Relaxed structures from a DFT study of Ni on Pd's site in free-standing monolayer PdS2 (pentagonal)

They can include metastable forms and reference structures, such as a clean host or a free molecule. Learned potentials proposed many of the starting structures, and made any amorphous part.

A slab (NiPd23S48, charge -2), relaxed in r2SCAN+rVV10:
72
Lattice="16.2222 11.0517 0 -16.2222 11.0517 0 0 0 17" pbc="T T F"
S 0.188 1.402 7.354
S -12.069 12.459 7.425
S -6.51 6.706 7.545
S -8.12 9.491 7.45
S -6.526 12.27 7.48
S 9.637 6.736 7.628
S 13.35 9.444 7.555
S -2.652 9.481 7.647
S -13.623 9.699 7.578
S 9.676 12.246 7.629
S -2.708 15.012 7.585
S 8.141 15.023 7.629
S -8.163 15.055 7.617
S -1.161 17.78 7.592
S 4.177 17.862 7.599
S -2.502 3.886 7.675
S 8.035 9.512 7.709
Ni -14.041 11.762 7.706
S -1.088 12.275 7.706
S 2.664 15.072 7.743
S 4.255 12.287 7.808
S -1.005 6.728 7.881
S 4.25 6.766 7.968
S 2.668 9.526 7.951
S 2.618 4.028 8.136
Pd -5.97 8.874 8.144
Pd -11.459 8.969 8.146
Pd -8.694 11.653 8.076
Pd -0.724 19.98 8.142
Pd -8.677 6.148 8.184
Pd -3.266 11.639 8.235
Pd -5.998 14.408 8.19
Pd 10.313 14.379 8.238
Pd -3.317 17.148 8.227
Pd -3.186 6.084 8.271
Pd 10.185 8.877 8.306
Pd 7.53 11.683 8.347
Pd -0.582 14.448 8.336
Pd 4.831 14.465 8.328
Pd 2.05 17.257 8.314
Pd 4.821 3.414 8.416
Pd 7.523 6.134 8.373
Pd -0.323 3.402 8.547
Pd -0.56 8.924 8.489
Pd 4.83 8.926 8.542
Pd 13.002 11.499 8.459
Pd 2.117 11.703 8.494
S -10.885 11.132 8.646
Pd 2.142 6.212 8.718
S -9.269 8.322 8.742
S 15.346 11.246 8.695
S -5.356 5.479 8.817
S -5.436 11.029 8.778
S -3.857 13.787 8.846
S 5.38 16.65 8.842
S 1.465 19.472 8.836
S -3.698 2.716 8.931
S -3.837 8.243 8.853
S 10.772 11.034 8.923
S -9.239 13.751 8.853
S 7.002 13.857 8.945
S -5.458 16.539 8.883
S -3.896 19.269 8.897
S -0.084 16.628 8.97
S 7 8.291 9.067
S -0.05 11.102 9.099
S 5.409 11.101 9.102
S 1.556 13.874 9.06
S 5.432 5.523 9.177
S -0.034 5.58 9.343
S 1.555 8.379 9.31
S 1.692 2.984 9.646

A slab (NiPd23S48, charge -2, net moment 4 μB), relaxed in r2SCAN+rVV10:
72
Lattice="16.2222 11.0517 0 -16.2222 11.0517 0 0 0 17" pbc="T T F"
S -0.045 1.233 7.43
S -11.864 12.368 7.708
S -8.125 9.497 7.815
S -6.497 12.234 7.795
S -8.124 15.045 7.835
S -6.517 6.683 7.909
S 9.661 6.725 7.879
S 13.279 9.412 7.87
S 9.664 12.247 7.927
S -2.705 14.996 7.927
S -2.563 3.848 7.985
S -2.651 9.465 7.988
S 8.033 9.518 7.971
S 8.105 15.035 8.009
S -1.157 17.79 7.985
Ni -14.069 11.983 8.063
S -1.076 12.267 8.128
S 4.188 17.883 8.083
S 2.696 3.992 8.174
S -1.019 6.685 8.162
S 4.257 6.769 8.165
S -13.621 9.781 8.153
S 4.238 12.306 8.197
S 2.638 15.122 8.231
S 2.657 9.534 8.274
Pd -8.654 11.661 8.442
Pd -5.977 8.851 8.495
Pd -5.982 14.388 8.469
Pd -0.787 20.011 8.514
Pd -0.324 3.329 8.647
Pd 4.896 3.41 8.579
Pd -3.195 6.043 8.595
Pd 7.536 6.125 8.586
Pd -8.69 6.153 8.587
Pd 10.174 8.864 8.591
Pd -11.444 9.009 8.609
Pd -3.253 11.619 8.602
Pd 10.28 14.368 8.595
Pd -3.316 17.132 8.572
Pd 7.52 11.674 8.659
Pd -0.582 14.449 8.748
Pd -0.549 8.873 8.813
Pd 4.833 8.921 8.803
Pd 12.973 11.476 8.786
Pd 4.818 14.488 8.761
Pd 2.049 17.315 8.773
Pd 2.141 6.142 8.88
Pd 2.106 11.703 8.891
S 15.315 11.278 9.02
S -9.269 8.34 9.121
S -5.433 11.013 9.125
S -10.84 11.166 9.089
S -9.174 13.8 9.132
S -5.374 5.475 9.186
S -3.835 8.216 9.175
S 10.742 11.029 9.216
S -3.854 13.779 9.184
S -5.474 16.526 9.162
S -3.922 19.248 9.236
S -3.73 2.693 9.273
S 7.005 8.271 9.296
S 6.99 13.837 9.3
S 5.376 16.667 9.318
S 1.386 19.543 9.254
S 5.424 5.516 9.366
S 5.397 11.083 9.438
S -0.097 16.652 9.374
S 1.793 2.685 9.533
S -0.005 5.459 9.511
S -0.05 11.055 9.482
S 1.54 13.873 9.504
S 1.582 8.284 9.57

A slab (NiPd23S48, charge -2, net moment 2 μB), relaxed in r2SCAN+rVV10:
72
Lattice="16.2222 11.0517 0 -16.2222 11.0517 0 0 0 17" pbc="T T F"
S -1.129 1.212 7.756
S -2.736 3.993 7.795
S 2.689 3.989 7.825
S -1.126 6.745 7.82
S -2.722 9.51 7.844
S 13.511 9.513 7.801
S -1.126 12.272 7.829
S -2.719 15.036 7.834
S -1.128 17.8 7.828
S -6.544 6.754 7.875
S 4.289 6.759 7.868
S 9.683 6.75 7.853
S -8.157 9.521 7.916
S 2.675 9.519 7.857
S 8.078 9.527 7.887
S -6.548 12.278 7.865
S 4.281 12.289 7.885
S 9.683 12.276 7.864
S -8.158 15.045 7.898
S 2.68 15.051 7.866
S 8.076 15.053 7.892
S 4.276 17.843 7.92
S -13.528 9.608 7.991
S -12.018 12.266 7.978
Pd -0.575 3.362 8.398
Pd 4.815 3.378 8.543
Pd -8.695 6.149 8.549
Pd -3.278 6.142 8.472
Pd 2.136 6.136 8.487
Pd 7.528 6.151 8.526
Pd -5.989 8.909 8.519
Pd -0.573 8.9 8.484
Pd 4.826 8.911 8.523
Pd 10.24 8.907 8.495
Ni -14.096 11.671 8.499
Pd -3.277 11.665 8.483
Pd 2.126 11.671 8.507
Pd 7.527 11.677 8.531
Pd 12.953 11.669 8.452
Pd -5.992 14.434 8.508
Pd -0.575 14.43 8.487
Pd 4.825 14.441 8.533
Pd 10.238 14.432 8.503
Pd -3.278 17.191 8.472
Pd 2.116 17.206 8.518
Pd -0.565 19.964 8.454
Pd -11.396 8.928 8.611
Pd -8.703 11.673 8.552
S 1.56 2.682 9.011
S -16.173 11.076 9.016
S -3.815 2.767 9.098
S -5.427 5.534 9.149
S -0.023 5.498 9.089
S -3.827 8.29 9.132
S 1.576 8.289 9.148
S -5.433 11.068 9.15
S -0.029 11.052 9.128
S 10.8 11.061 9.142
S -3.83 13.818 9.12
S -5.433 16.593 9.144
S -0.038 16.584 9.132
S -3.814 19.348 9.098
S 5.38 5.54 9.17
S -9.237 8.3 9.224
S 6.971 8.303 9.173
S -10.843 11.08 9.244
S 5.378 11.066 9.183
S -9.26 13.83 9.199
S 1.577 13.823 9.157
S 6.973 13.83 9.18
S 5.376 16.596 9.194
S 1.561 19.354 9.176

A slab (NiPd23S48, charge -2), relaxed in HSE06:
72
Lattice="16.2796 11.0471 0 -16.2796 11.0471 0 0 0 17" pbc="T T F"
S 2.717 3.948 7.726
S -1.136 1.212 7.765
S -2.74 4.009 7.837
S 4.289 6.728 7.77
S 2.695 9.499 7.75
S 8.122 9.508 7.794
S 13.547 9.52 7.839
S 4.281 12.27 7.777
S 2.695 15.043 7.788
S 8.117 15.05 7.829
S 4.285 17.815 7.834
S -1.157 6.745 7.858
S 9.727 6.755 7.928
S -8.176 9.521 7.929
S -2.75 9.531 7.937
S -13.57 9.601 7.88
S -12.08 12.239 7.919
S -1.168 12.272 7.919
S 9.73 12.293 7.871
S -8.17 15.017 7.887
S -2.749 15.046 7.941
S -1.157 17.795 7.886
S -6.562 6.775 7.964
S -6.574 12.281 8.025
Pd -0.565 3.364 8.369
Pd 2.144 6.106 8.391
Pd 4.846 8.888 8.384
Ni -14.138 11.652 8.423
Pd 2.143 11.653 8.425
Pd 7.58 11.654 8.446
Pd 4.843 14.421 8.413
Pd 2.144 17.2 8.449
Pd -0.56 19.975 8.429
Pd 4.829 3.358 8.454
Pd -8.712 6.134 8.523
Pd 7.572 6.127 8.492
Pd -3.296 6.153 8.526
Pd -11.443 8.911 8.512
Pd -0.567 8.909 8.472
Pd 10.286 8.921 8.49
Pd 13 11.676 8.462
Pd -0.57 14.443 8.501
Pd 10.285 14.44 8.492
Pd -6.003 8.917 8.595
Pd -8.733 11.66 8.587
Pd -3.306 11.681 8.598
Pd -6.006 14.44 8.592
Pd -3.3 17.209 8.551
S 1.576 2.661 8.896
S 5.395 5.524 9.048
S 1.591 8.262 8.995
S 5.407 11.044 9.019
S -16.215 11.083 8.995
S 1.59 13.808 9.036
S -3.844 2.777 9.093
S -0.018 5.499 9.068
S 6.988 8.304 9.052
S -0.016 11.051 9.137
S 10.852 11.077 9.126
S 6.989 13.816 9.061
S -0.023 16.595 9.14
S 5.392 16.569 9.076
S -3.85 19.374 9.125
S 1.57 19.359 9.05
S -5.437 5.53 9.189
S -9.304 8.291 9.164
S -3.855 8.295 9.187
S -10.911 11.052 9.173
S -9.314 13.831 9.155
S -3.861 13.838 9.215
S -5.446 16.605 9.214
S -5.447 11.064 9.274

A slab (NiPd23S48), relaxed in rev-vdW-DF2:
72
Lattice="16.3053 11.1023 0 -16.3053 11.1023 0 0 0 17" pbc="T T F"
S -1.121 1.227 7.74
S -2.734 4.019 7.781
S 2.714 3.989 7.804
S -6.585 6.799 7.846
S -1.137 6.787 7.826
S 4.292 6.781 7.823
S 2.693 9.563 7.829
S 8.139 9.561 7.82
S 13.584 9.556 7.81
S 4.285 12.348 7.827
S 9.732 12.341 7.801
S 8.132 15.125 7.823
S 9.73 6.782 7.855
S -8.188 9.573 7.899
S -2.739 9.57 7.863
S -6.598 12.339 7.907
S -1.148 12.345 7.882
S -8.181 15.104 7.886
S -2.739 15.115 7.891
S 2.69 15.138 7.867
S -1.14 17.893 7.879
S 4.284 17.926 7.877
S -13.603 9.67 7.971
S -12.109 12.314 7.968
Pd -0.574 3.373 8.405
Pd 13.031 11.719 8.44
Pd 4.837 3.386 8.531
Pd 2.135 6.148 8.472
Pd -8.738 6.176 8.507
Pd -3.295 6.169 8.473
Pd 7.569 6.17 8.504
Pd -6.022 8.949 8.526
Pd -0.579 8.941 8.502
Pd 4.852 8.946 8.474
Pd 10.296 8.95 8.481
Ni -14.168 11.724 8.499
Pd -3.304 11.724 8.538
Pd 2.136 11.724 8.5
Pd 7.576 11.724 8.466
Pd -6.024 14.499 8.547
Pd -0.58 14.503 8.541
Pd 4.85 14.508 8.491
Pd 10.293 14.498 8.46
Pd -3.298 17.279 8.528
Pd 2.137 17.301 8.534
Pd -0.563 20.063 8.484
Pd -11.46 8.972 8.586
Pd -8.759 11.729 8.566
S 1.568 2.675 9.028
S -16.227 11.137 9.036
S -3.846 2.777 9.091
S -5.449 5.549 9.132
S -0.016 5.522 9.114
S 5.409 5.555 9.146
S 1.579 8.311 9.133
S 7.009 8.337 9.135
S 5.419 11.108 9.123
S 10.87 11.115 9.106
S 7.012 13.882 9.127
S -3.851 19.45 9.144
S -9.298 8.325 9.204
S -3.86 8.32 9.16
S -5.459 11.102 9.201
S -0.014 11.099 9.172
S -9.313 13.888 9.211
S -3.866 13.882 9.202
S 1.582 13.884 9.174
S -5.457 16.665 9.183
S -0.017 16.667 9.196
S 5.412 16.662 9.16
S 1.562 19.461 9.203
S -10.913 11.115 9.26

A slab (NiPd23S48, charge -1, net moment 1 μB), relaxed in rev-vdW-DF2:
72
Lattice="16.3053 11.1023 0 -16.3053 11.1023 0 0 0 17" pbc="T T F"
S -1.143 1.225 7.76
S -2.752 4.019 7.793
S 2.714 4 7.814
S -1.145 6.785 7.832
S 4.306 6.785 7.833
S 9.735 6.788 7.844
S -2.744 9.566 7.847
S 2.698 9.563 7.847
S 8.136 9.564 7.841
S 13.573 9.562 7.812
S 4.298 12.345 7.848
S 9.734 12.341 7.834
S 8.131 15.118 7.842
S -6.58 6.795 7.851
S -8.186 9.564 7.882
S -6.587 12.343 7.864
S -1.15 12.342 7.856
S -8.184 15.107 7.866
S -2.743 15.115 7.855
S 2.698 15.127 7.866
S -1.149 17.892 7.86
S 4.293 17.925 7.888
S -13.596 9.664 7.99
S -12.097 12.317 7.966
Pd -0.581 3.379 8.404
Pd 4.844 3.387 8.527
Pd -8.729 6.17 8.52
Pd -3.304 6.176 8.48
Pd 2.142 6.159 8.477
Pd 7.579 6.17 8.504
Pd -6.02 8.95 8.516
Pd -0.583 8.945 8.493
Pd 4.857 8.945 8.496
Pd 10.295 8.949 8.493
Ni -14.169 11.724 8.499
Pd -8.741 11.721 8.542
Pd -3.308 11.727 8.508
Pd 2.136 11.724 8.502
Pd 7.58 11.721 8.498
Pd 13.013 11.727 8.463
Pd -6.023 14.499 8.517
Pd -0.584 14.503 8.511
Pd 4.855 14.503 8.508
Pd 10.292 14.499 8.487
Pd -3.307 17.278 8.506
Pd 2.131 17.289 8.523
Pd -0.571 20.061 8.475
Pd -11.451 8.966 8.594
S 1.563 2.681 9.006
S -16.241 11.131 9.033
S -3.846 2.783 9.12
S -0.02 5.522 9.11
S 5.42 5.556 9.145
S 1.574 8.32 9.136
S 5.422 11.107 9.149
S 10.86 11.107 9.144
S -3.848 19.444 9.143
S -5.453 5.551 9.15
S -9.282 8.327 9.207
S -3.858 8.329 9.16
S 7.015 8.333 9.154
S -10.892 11.12 9.24
S -5.461 11.106 9.172
S -0.025 11.102 9.156
S -9.303 13.886 9.193
S -3.864 13.884 9.169
S 1.575 13.885 9.157
S 7.017 13.883 9.156
S -5.462 16.66 9.169
S -0.032 16.663 9.172
S 5.417 16.663 9.168
S 1.559 19.448 9.184
